Relaxed point defects in NiGa (P6/mmm)

Each is one defect in a periodic cell, named by the atoms that it adds and removes. Nearby atoms may have rearranged, and its site needn't be the most stable one. Unless it was free, the lattice is the bulk crystal's, which may come from another functional.

One interstitial H atom (Ga6HNi6), relaxed in r2SCAN with the lattice free:
13
Lattice="-2.4502 -4.3101 -0.0382 -4.9003 0 0 0 -0.0722 -8.0095" pbc="T T T"
Ni -2.438 -0.126 -7.979
Ni -6.121 -2.321 -7.936
Ni -3.655 -2.321 -7.936
H -2.438 -2.924 -7.07
Ga -4.888 -2.919 -5.935
Ga -2.438 -1.351 -5.903
Ga -2.438 -4.307 -3.967
Ni -4.888 -4.316 -3.949
Ni -3.668 -2.156 -3.947
Ni -1.207 -2.156 -3.947
Ga -4.888 -2.915 -1.962
Ga -2.438 -1.471 -1.948
Ga -4.888 -0.178 -0.1
